Computed properties of LaY3Ni4O10 (Pm)

This crystal was derived from La2Ni2O5 (P42/m; itself a constructed crystal) by replacing 75% of the La by Y in an ordered pattern.

Method
The geometry is from HSE06 (420 eV cutoff) under symmetry constraints. Values from r2SCAN and the machine-learned potential PET-MAD-S 1.6 follow a separate relaxation.

Computing times, on virtual CPUs of a shared AMD EPYC server
Method | k-points | One run
HSE06 | 3×3×3 | 72 s on 2 CPUs
r2SCAN | 3×3×4 | 70 s on 1 CPU
PET-MAD-S 1.6 | n/a | under 1 s on 1 CPU
One run is the wall time to compute the 18-atom cell from scratch, at fixed geometry with those k-points, plus any analysis of its bands, orbitals and charges, which differs between methods. Semilocal runs correct the energies, forces and stresses of HSE06 for a coarse k-mesh, and a single run's time leaves them out.

The properties listed below are for a state with no moment on Ni. The HSE06 k-mesh is coarse, which can put its gap about 0.05 eV off.

Structure
Monoclinic, Pm (No. 6), with a = 6.332 Å, b = 5.284 Å, c = 6.342 Å, β = 90.4°
O 2c (0.989, 0.245, 0.006), 2c (0.208, 0.237, 0.584), 2c (0.792, 0.243, 0.407), 2c (0.409, 0.255, 0.216), 2c (0.599, 0.254, 0.782)
Ni 1a (0.409, 0, 0.677), 1a (0.594, 0, 0.317), 1b (0.315, 1/2, 0.408), 1b (0.689, 1/2, 0.590)
Y 1a (0.106, 0, 0.269), 1a (0.887, 0, 0.739), 1b (0.739, 1/2, 0.116)
La 1b (0.267, 1/2, 0.895)

Properties
Band gap (eV): HSE06 gives 3.34, r2SCAN gives 1.05
Formation energy (eV/atom): HSE06 gives −2.563, r2SCAN gives −2.587
Volume per atom (Å³): HSE06 gives 11.79, r2SCAN gives 11.82, PET-MAD-S 1.6 gives 11.85
Bulk modulus (GPa): HSE06 gives 161, r2SCAN gives 164, PET-MAD-S 1.6 gives 154
Harmonic-mean electron mass (m_e): r2SCAN gives 2.239

Stability
At 0 K, PBEsol in a DFT program finds no imaginary vibration at the zone centre. Its HSE06 energy of mixing from La2Ni2O5 and Y2Ni2O5 in the P42/m structure is +10 meV/atom.